Relaxed structures from a DFT study of the (43-73) twin boundary in hcp Ru

They can include metastable forms and reference structures, such as a clean host or a free molecule. Learned potentials proposed many of the starting structures, and made any amorphous part.

One form of the boundary (Ru122), relaxed in r2SCAN:
122
Lattice="5.0477 0 0 -2.1282 14.39 0 0 0 23.1523" pbc="T T T"
Ru 0.243 4.776 0.115
Ru -0.86 7.165 0.252
Ru 3.109 0.637 0.371
Ru -1.197 10.867 0.511
Ru 2.042 3.012 0.898
Ru 1.665 6.779 1.039
Ru 2.773 13.242 1.055
Ru 0.614 9.129 1.347
Ru 4.566 2.634 1.567
Ru 0.237 12.893 1.731
Ru 3.454 5.012 1.951
Ru 3.131 8.745 2.02
Ru 1.325 0.87 2.316
Ru 2.06 11.111 2.44
Ru 0.949 4.635 2.683
Ru 3.863 0.478 2.927
Ru -0.149 6.962 2.964
Ru -0.441 10.752 3.111
Ru 2.751 2.853 3.496
Ru 2.372 6.621 3.711
Ru -1.569 13.074 3.68
Ru 1.314 8.94 3.921
Ru 0.252 2.54 4.143
Ru 0.962 12.658 4.279
Ru -1.193 8.634 4.572
Ru 4.152 4.88 4.654
Ru 2.136 0.583 4.868
Ru 2.79 10.909 4.923
Ru 1.637 4.569 5.254
Ru 4.739 0.631 5.62
Ru 0.487 6.947 5.626
Ru 0.311 10.525 5.663
Ru 3.122 2.645 6.19
Ru -1.13 12.799 6.221
Ru 2.919 6.759 6.351
Ru 1.294 13.258 6.839
Ru 0.538 2.985 6.888
Ru -0.967 8.83 7.053
Ru 2.352 10.91 7.391
Ru 1.606 0.696 7.485
Ru 3.814 4.821 7.561
Ru 1.433 8.403 7.701
Ru 4.118 1.066 8.137
Ru -0.152 11.245 8.09
Ru 1.227 5.413 8.174
Ru 3.086 13.112 8.714
Ru 2.359 2.973 8.791
Ru -0.579 7.135 9.167
Ru 3.303 9.514 9.243
Ru 0.545 13.553 9.355
Ru -0.159 3.325 9.496
Ru 1.925 7.451 9.978
Ru 1.595 11.243 9.956
Ru 0.867 0.942 10.073
Ru 3.06 5.134 10.201
Ru -0.928 11.593 10.581
Ru 3.393 1.351 10.709
Ru 0.169 9.258 10.938
Ru 0.515 5.467 10.957
Ru 2.331 13.37 11.286
Ru 1.603 3.119 11.437
Ru 2.676 9.614 11.691
Ru 3.78 7.225 11.828
Ru -0.19 13.753 11.948
Ru 4.117 3.523 12.087
Ru 0.878 11.378 12.474
Ru 0.146 1.148 12.631
Ru 1.254 7.611 12.615
Ru 2.306 5.261 12.923
Ru -1.647 11.756 13.143
Ru 2.683 1.497 13.307
Ru -0.535 9.378 13.528
Ru -0.212 5.645 13.596
Ru 1.594 13.52 13.892
Ru 0.86 3.279 14.016
Ru 1.971 9.755 14.259
Ru 3.068 7.428 14.54
Ru -0.944 13.912 14.503
Ru 3.36 3.638 14.687
Ru 0.168 11.537 15.072
Ru 4.488 1.316 15.257
Ru 0.548 7.769 15.287
Ru 1.605 5.45 15.497
Ru 2.668 11.85 15.719
Ru 1.958 1.732 15.855
Ru 4.112 5.756 16.148
Ru -1.232 9.51 16.23
Ru 0.784 13.807 16.444
Ru 0.13 3.481 16.499
Ru 1.283 9.821 16.83
Ru 2.608 3.865 17.239
Ru 2.433 7.443 17.202
Ru -1.82 13.759 17.197
Ru 4.049 1.591 17.797
Ru -0.202 11.745 17.766
Ru 0.001 7.631 17.927
Ru 1.625 1.132 18.415
Ru 2.382 11.405 18.465
Ru 3.887 5.56 18.629
Ru 0.568 3.48 18.967
Ru -0.894 9.569 19.137
Ru 1.314 13.694 19.061
Ru 1.487 5.987 19.278
Ru 3.072 3.145 19.667
Ru 1.692 8.977 19.75
Ru -1.199 13.324 19.714
Ru -0.166 1.278 20.29
Ru 0.56 11.417 20.367
Ru 3.498 7.255 20.743
Ru -0.383 4.876 20.82
Ru 2.374 0.837 20.931
Ru 3.078 11.065 21.072
Ru 1.324 3.147 21.532
Ru 0.995 6.939 21.554
Ru 2.053 13.448 21.65
Ru -0.141 9.256 21.777
Ru 3.848 2.797 22.157
Ru -0.474 13.039 22.286
Ru 2.75 5.132 22.514
Ru 2.404 8.923 22.533
Ru 0.589 1.02 22.862
Ru 1.316 11.271 23.013

One form of the boundary (Ru124), relaxed in r2SCAN:
124
Lattice="5.0477 0 0 -2.1282 14.39 0 0 0 23.5" pbc="T T T"
Ru 0.093 5.192 0.055
Ru 2.951 1.093 0.341
Ru -0.975 7.556 0.355
Ru -1.352 11.353 0.537
Ru 1.882 3.45 0.851
Ru 1.551 7.183 1.097
Ru 2.629 13.729 1.062
Ru 0.459 9.575 1.311
Ru 4.407 3.068 1.529
Ru 0.102 13.349 1.712
Ru 3.328 5.399 1.988
Ru 2.987 9.226 1.958
Ru 1.158 1.332 2.308
Ru 1.894 11.569 2.455
Ru 0.806 5.044 2.742
Ru -0.303 7.41 2.93
Ru 3.677 0.933 2.967
Ru -0.611 11.18 3.085
Ru 2.647 3.286 3.499
Ru 2.248 7.038 3.746
Ru -1.709 13.535 3.652
Ru 1.186 9.413 3.772
Ru 0.105 2.949 4.247
Ru 0.827 13.145 4.289
Ru 3.683 9.071 4.488
Ru 4.071 5.306 4.738
Ru 1.836 1.057 4.952
Ru 2.657 11.396 4.961
Ru 1.582 4.96 5.418
Ru 4.401 0.691 5.585
Ru 0.26 10.912 5.622
Ru 1.67 8.478 6.011
Ru 3.256 2.995 6.091
Ru -1.02 13.146 6.115
Ru 0.212 6.504 6.84
Ru -0.804 8.821 6.775
Ru 0.695 2.692 6.941
Ru 1.449 12.93 6.879
Ru 2.396 10.575 7.43
Ru 2.764 6.8 7.571
Ru 1.798 0.413 7.713
Ru 3.909 4.49 7.923
Ru -0.099 10.99 8.106
Ru 4.294 0.787 8.257
Ru 1.039 8.666 8.541
Ru 1.334 4.87 8.567
Ru -1.81 12.815 8.811
Ru 2.472 2.558 9.028
Ru 3.534 9.031 9.231
Ru -0.434 6.653 9.472
Ru 0.706 13.157 9.486
Ru -0.063 2.891 9.689
Ru 1.739 10.801 9.987
Ru 1.012 0.533 10.22
Ru 2.102 7.015 10.19
Ru 3.183 4.652 10.489
Ru -0.782 11.167 10.686
Ru 3.549 0.898 10.874
Ru 0.313 8.8 11.109
Ru 0.655 5.044 11.183
Ru 2.482 12.929 11.425
Ru 1.748 2.661 11.615
Ru 2.827 9.198 11.805
Ru 3.895 6.834 12.105
Ru -0.032 13.297 12.091
Ru 4.271 3.037 12.287
Ru 1.037 10.94 12.601
Ru 0.29 0.661 12.812
Ru 1.369 7.207 12.847
Ru 2.461 4.815 13.061
Ru -1.487 11.322 13.279
Ru 2.818 1.041 13.462
Ru -0.068 5.164 13.708
Ru -0.409 8.991 13.738
Ru 1.761 13.058 14.058
Ru 1.025 2.821 14.205
Ru 2.114 9.346 14.492
Ru 3.223 6.98 14.68
Ru -0.757 13.457 14.717
Ru 3.53 3.21 14.835
Ru 0.273 11.104 15.249
Ru 4.629 0.855 15.402
Ru 1.734 4.977 15.522
Ru 0.672 7.352 15.496
Ru 2.093 1.245 16.039
Ru 2.814 11.441 15.997
Ru -0.763 5.319 16.238
Ru -1.152 9.084 16.488
Ru 0.263 2.994 16.711
Ru 1.083 13.333 16.702
Ru 1.337 9.43 17.168
Ru -1.481 13.699 17.335
Ru 2.659 3.478 17.372
Ru 1.249 5.912 17.761
Ru -0.337 11.395 17.841
Ru 3.94 1.244 17.865
Ru 3.723 5.569 18.525
Ru 1.47 1.46 18.629
Ru 2.707 7.886 18.59
Ru 2.224 11.698 18.691
Ru 0.524 3.815 19.18
Ru 0.155 7.59 19.321
Ru 1.121 13.977 19.463
Ru -0.989 9.9 19.673
Ru 3.019 3.4 19.856
Ru -1.375 13.603 20.007
Ru 1.881 5.724 20.291
Ru 1.585 9.52 20.317
Ru 4.73 1.575 20.561
Ru 0.448 11.832 20.778
Ru -0.615 5.359 20.981
Ru 2.214 1.233 21.236
Ru 3.354 7.737 21.222
Ru 2.982 11.499 21.439
Ru 1.18 3.589 21.737
Ru 0.817 7.375 21.94
Ru 1.908 13.857 21.97
Ru -0.263 9.738 22.239
Ru 3.701 3.223 22.436
Ru -0.629 13.492 22.624
Ru 2.607 5.59 22.859
Ru 2.265 9.346 22.933
Ru 0.438 1.461 23.175
Ru 1.171 11.729 23.365

One form of the boundary (Ru124), relaxed in r2SCAN:
124
Lattice="5.0477 0 0 -2.1282 14.39 0 0 0 23.3923" pbc="T T T"
Ru 0.737 4.855 0.16
Ru 3.608 0.707 0.362
Ru -0.394 7.23 0.359
Ru -0.706 10.974 0.526
Ru 2.569 3.046 0.886
Ru -1.763 13.309 1.07
Ru 1.109 9.244 1.22
Ru 2.104 6.822 1.337
Ru 0.035 2.703 1.582
Ru 0.763 12.963 1.723
Ru 3.644 8.895 1.948
Ru 4.004 5.071 2.165
Ru 1.799 0.875 2.334
Ru 2.536 11.19 2.403
Ru 1.532 4.564 2.689
Ru 4.369 0.512 2.912
Ru 0.034 10.715 3.055
Ru 3.231 2.753 3.585
Ru 1.659 8.602 3.564
Ru -1.08 13.016 3.597
Ru 0.373 6.442 3.894
Ru 2.897 6.442 4.057
Ru 0.707 2.753 4.366
Ru -0.865 8.602 4.387
Ru 1.444 13.016 4.354
Ru 2.558 10.715 4.895
Ru 1.845 0.512 5.038
Ru 4.055 4.564 5.261
Ru 0.013 11.19 5.548
Ru 4.322 0.875 5.617
Ru 1.48 5.071 5.786
Ru 1.12 8.895 6.003
Ru -1.761 12.963 6.227
Ru 2.558 2.703 6.369
Ru -0.42 6.822 6.614
Ru 3.633 9.244 6.731
Ru 0.761 13.309 6.881
Ru 0.045 3.046 7.065
Ru 1.818 10.974 7.425
Ru 1.084 0.707 7.589
Ru 2.129 7.23 7.592
Ru 3.261 4.855 7.79
Ru -0.718 11.36 8.082
Ru 3.612 1.102 8.243
Ru 0.723 5.232 8.487
Ru 0.386 9.028 8.566
Ru 2.55 13.135 8.822
Ru 1.823 2.873 8.975
Ru 2.907 9.38 9.223
Ru 3.987 7.01 9.442
Ru 0.034 13.51 9.472
Ru 4.35 3.251 9.646
Ru 1.094 11.139 10.001
Ru 0.362 0.88 10.175
Ru 1.457 7.38 10.205
Ru 2.536 5.01 10.424
Ru -1.428 11.517 10.672
Ru 2.893 1.255 10.825
Ru 0.01 5.362 11.081
Ru -0.328 9.158 11.16
Ru 1.832 13.288 11.404
Ru 1.114 3.03 11.565
Ru 2.182 9.535 11.856
Ru 3.314 7.16 12.055
Ru -0.688 13.683 12.058
Ru 3.625 3.416 12.222
Ru 0.351 11.344 12.582
Ru 4.683 1.081 12.766
Ru 1.811 5.146 12.916
Ru 0.816 7.568 13.033
Ru 2.885 11.687 13.278
Ru 2.156 1.427 13.42
Ru -0.724 5.495 13.644
Ru -1.084 9.319 13.861
Ru 1.121 13.515 14.03
Ru 0.383 3.2 14.099
Ru 1.388 9.826 14.386
Ru -1.449 13.878 14.609
Ru 2.886 3.675 14.752
Ru 4 1.374 15.293
Ru 1.261 5.788 15.26
Ru -0.311 11.637 15.281
Ru 2.547 7.948 15.59
Ru 0.023 7.948 15.753
Ru 1.476 1.374 16.05
Ru 3.785 5.788 16.083
Ru 2.213 11.637 16.062
Ru 0.362 3.675 16.592
Ru 1.074 13.878 16.734
Ru -1.136 9.826 16.958
Ru 2.907 3.2 17.244
Ru -1.403 13.515 17.313
Ru 1.44 9.319 17.482
Ru 1.8 5.495 17.699
Ru 4.68 1.427 17.924
Ru 0.361 11.687 18.065
Ru 3.34 7.568 18.31
Ru -0.713 5.146 18.427
Ru 2.159 1.081 18.577
Ru 2.875 11.344 18.761
Ru 1.102 3.416 19.121
Ru 0.79 7.16 19.288
Ru 1.836 13.683 19.285
Ru -0.342 9.535 19.487
Ru 3.638 3.03 19.778
Ru -0.692 13.288 19.939
Ru 2.196 9.158 20.183
Ru 2.534 5.362 20.262
Ru 0.369 1.255 20.518
Ru 1.096 11.517 20.671
Ru 0.013 5.01 20.919
Ru -1.067 7.38 21.138
Ru 2.886 0.88 21.168
Ru -1.43 11.139 21.342
Ru 1.826 3.251 21.697
Ru 1.463 7.01 21.901
Ru 2.557 13.51 21.871
Ru 0.383 9.38 22.12
Ru 4.347 2.873 22.368
Ru 0.026 13.135 22.521
Ru 2.91 9.028 22.777
Ru 3.247 5.232 22.856
Ru 1.088 1.102 23.101
Ru 1.806 11.36 23.261

The cleaved cell (Ru124, net moment 0.4 μB), relaxed in r2SCAN:
124
Lattice="5.0477 0 0 -2.1282 14.39 0 0 0 36.5" pbc="T T F"
Ru 1.759 8.515 6.658
Ru -1.132 12.566 7.012
Ru -0.763 8.929 7.22
Ru 3.174 2.311 7.31
Ru 0.305 6.59 7.636
Ru 1.415 12.957 7.597
Ru 0.664 2.694 7.899
Ru 2.483 10.612 7.984
Ru 2.845 6.89 8.244
Ru 1.751 0.305 8.299
Ru 3.926 4.492 8.595
Ru -0.049 11.005 8.644
Ru 4.258 0.721 8.93
Ru 1.021 8.648 9.082
Ru 1.38 4.858 9.268
Ru -1.825 12.765 9.47
Ru 2.485 2.512 9.755
Ru 3.548 9.009 9.757
Ru -0.399 6.658 10.142
Ru 0.695 13.131 10.121
Ru -0.045 2.881 10.396
Ru 1.764 10.775 10.605
Ru 2.126 7.03 10.839
Ru 1.016 0.496 10.903
Ru 3.19 4.649 11.184
Ru -0.754 11.15 11.281
Ru 3.549 0.873 11.553
Ru 0.316 8.793 11.71
Ru 0.67 5.038 11.86
Ru 2.488 12.895 12.084
Ru 1.746 2.634 12.329
Ru 2.836 9.185 12.4
Ru -0.028 13.267 12.743
Ru 3.905 6.822 12.758
Ru 4.269 3.011 12.975
Ru 1.049 10.909 13.227
Ru 0.297 0.634 13.474
Ru 1.38 7.202 13.474
Ru 2.472 4.809 13.732
Ru -1.48 11.298 13.915
Ru 2.826 1.007 14.14
Ru -0.056 5.158 14.377
Ru -0.408 8.973 14.358
Ru 1.764 13.024 14.72
Ru 1.026 2.802 14.884
Ru 2.122 9.328 15.13
Ru 3.222 6.959 15.327
Ru -0.754 13.428 15.379
Ru 3.533 3.187 15.507
Ru 0.275 11.078 15.895
Ru 4.635 0.816 16.075
Ru 0.661 7.331 16.114
Ru 1.746 4.966 16.195
Ru 2.095 1.217 16.711
Ru 2.821 11.406 16.661
Ru -0.746 5.297 16.899
Ru -1.138 9.049 17.113
Ru 0.266 2.965 17.375
Ru 1.085 13.292 17.364
Ru 1.353 9.39 17.777
Ru 2.66 3.464 18.034
Ru -1.473 13.657 18.014
Ru 1.244 5.975 18.412
Ru 3.935 1.216 18.524
Ru -0.337 11.326 18.509
Ru 3.707 5.625 19.158
Ru 1.463 1.462 19.291
Ru 2.696 7.95 19.298
Ru 2.22 11.676 19.367
Ru 0.523 3.857 19.807
Ru 0.137 7.636 20.001
Ru 1.127 13.963 20.129
Ru -1.008 9.935 20.418
Ru 3.016 3.437 20.495
Ru -1.373 13.599 20.694
Ru 1.875 5.78 20.932
Ru 1.569 9.55 21.068
Ru 4.724 1.59 21.206
Ru 0.45 11.857 21.505
Ru -0.62 5.414 21.603
Ru 2.207 1.244 21.878
Ru 3.347 7.789 21.933
Ru 2.98 11.525 22.181
Ru 1.175 3.617 22.356
Ru 0.811 7.421 22.626
Ru 1.898 13.867 22.647
Ru 3.697 3.255 23.049
Ru -0.274 9.769 23.001
Ru -0.632 13.5 23.33
Ru 2.606 5.639 23.488
Ru 2.251 9.384 23.688
Ru 0.433 1.484 23.802
Ru 0.089 5.245 24.148
Ru 1.171 11.757 24.113
Ru 2.952 1.102 24.467
Ru -0.99 7.632 24.563
Ru -1.356 11.368 24.797
Ru 1.889 3.483 24.948
Ru 1.53 7.253 25.25
Ru 2.633 13.737 25.275
Ru 4.404 3.109 25.612
Ru 0.472 9.616 25.637
Ru 0.103 13.36 25.924
Ru 3.338 5.492 26.067
Ru 2.991 9.244 26.32
Ru 1.159 1.342 26.405
Ru 0.818 5.117 26.722
Ru 1.887 11.59 26.756
Ru 3.688 0.973 27.056
Ru -0.284 7.457 27.17
Ru -0.635 11.227 27.419
Ru 2.596 3.33 27.573
Ru 2.258 7.089 27.866
Ru -1.702 13.595 27.888
Ru 0.09 2.917 28.212
Ru 1.19 9.47 28.235
Ru 0.826 13.193 28.54
Ru 4.051 5.316 28.578
Ru -1.351 9.153 28.837
Ru 1.89 1.169 28.925
Ru 1.513 4.934 29.171
Ru 2.634 11.498 29.285
Ru 4.388 0.78 29.508
Ru 0.104 11.074 29.842

The cleaved cell (Ru124, net moment 4.4 μB), relaxed in r2SCAN:
124
Lattice="5.0477 0 0 -2.1282 14.39 0 0 0 36.5" pbc="T T F"
Ru 0.663 10.858 6.598
Ru 1.793 8.498 7.01
Ru -1.134 12.611 7.371
Ru -0.741 8.963 7.576
Ru 3.163 2.317 7.701
Ru 0.282 6.6 8.004
Ru 1.415 12.969 7.961
Ru 0.662 2.697 8.288
Ru 2.472 10.649 8.364
Ru 1.752 0.302 8.685
Ru 2.836 6.833 8.669
Ru 3.92 4.479 8.983
Ru -0.059 11.013 9.033
Ru 4.253 0.739 9.316
Ru 1.027 8.629 9.443
Ru 1.375 4.857 9.654
Ru -1.851 12.765 9.854
Ru 2.476 2.517 10.149
Ru 3.54 9.013 10.147
Ru -0.401 6.649 10.527
Ru 0.675 13.137 10.523
Ru -0.053 2.882 10.793
Ru 1.749 10.774 10.987
Ru 2.12 7.035 11.228
Ru 1.009 0.501 11.294
Ru 3.185 4.649 11.576
Ru -0.77 11.151 11.684
Ru 3.543 0.873 11.939
Ru 0.309 8.792 12.091
Ru 0.66 5.036 12.251
Ru 2.475 12.898 12.464
Ru 1.739 2.633 12.722
Ru 2.828 9.184 12.783
Ru 3.897 6.823 13.148
Ru -0.036 13.269 13.131
Ru 4.261 3.016 13.367
Ru 1.037 10.911 13.616
Ru 0.289 0.633 13.864
Ru 1.371 7.206 13.863
Ru 2.464 4.812 14.122
Ru -1.492 11.3 14.303
Ru 2.817 1.007 14.533
Ru -0.417 8.973 14.744
Ru -0.062 5.159 14.767
Ru 1.754 13.024 15.108
Ru 1.019 2.803 15.275
Ru 2.112 9.329 15.512
Ru 3.214 6.96 15.713
Ru -0.765 13.429 15.771
Ru 3.525 3.188 15.899
Ru 0.266 11.078 16.282
Ru 4.626 0.818 16.465
Ru 0.652 7.333 16.501
Ru 1.737 4.967 16.585
Ru 2.811 11.408 17.048
Ru 2.088 1.219 17.101
Ru -0.754 5.3 17.289
Ru -1.149 9.05 17.495
Ru 0.259 2.967 17.766
Ru 1.075 13.292 17.758
Ru 1.342 9.389 18.166
Ru 2.653 3.469 18.424
Ru -1.484 13.657 18.407
Ru 1.239 5.98 18.801
Ru 3.928 1.22 18.914
Ru -0.348 11.324 18.898
Ru 3.702 5.632 19.547
Ru 1.458 1.462 19.68
Ru 2.695 7.958 19.686
Ru 2.21 11.675 19.756
Ru 0.521 3.859 20.196
Ru 0.137 7.644 20.387
Ru 1.124 13.961 20.516
Ru -1.009 9.942 20.811
Ru 3.013 3.436 20.884
Ru -1.373 13.593 21.084
Ru 1.872 5.782 21.321
Ru 1.568 9.553 21.463
Ru 4.721 1.587 21.592
Ru 0.452 11.859 21.906
Ru -0.624 5.415 21.992
Ru 2.207 1.244 22.269
Ru 3.348 7.79 22.321
Ru 2.982 11.527 22.581
Ru 1.17 3.619 22.744
Ru 0.811 7.423 23.017
Ru 1.899 13.866 23.042
Ru 3.695 3.251 23.435
Ru -0.28 9.771 23.401
Ru -0.635 13.5 23.72
Ru 2.608 5.64 23.876
Ru 2.247 9.383 24.079
Ru 0.431 1.484 24.193
Ru 0.09 5.251 24.535
Ru 1.172 11.758 24.502
Ru 2.951 1.107 24.858
Ru -0.995 7.638 24.945
Ru -1.354 11.364 25.215
Ru 1.891 3.481 25.335
Ru 1.529 7.255 25.632
Ru 2.634 13.737 25.657
Ru 4.404 3.111 25.996
Ru 0.461 9.626 26.043
Ru 0.105 13.358 26.319
Ru 3.337 5.489 26.453
Ru 2.994 9.231 26.728
Ru 1.151 1.343 26.796
Ru 0.815 5.117 27.11
Ru 1.88 11.582 27.15
Ru 3.684 0.958 27.46
Ru -0.277 7.446 27.548
Ru -0.64 11.247 27.861
Ru 2.597 3.332 27.958
Ru 2.258 7.094 28.25
Ru -1.674 13.602 28.272
Ru 0.09 2.928 28.595
Ru 1.209 9.494 28.589
Ru 0.824 13.252 28.874
Ru 4.058 5.327 28.969
Ru 3.685 9.098 29.21
Ru 1.906 1.198 29.324
Ru 1.514 4.932 29.558
Ru 2.578 11.464 29.607
Ru 4.403 0.793 29.902
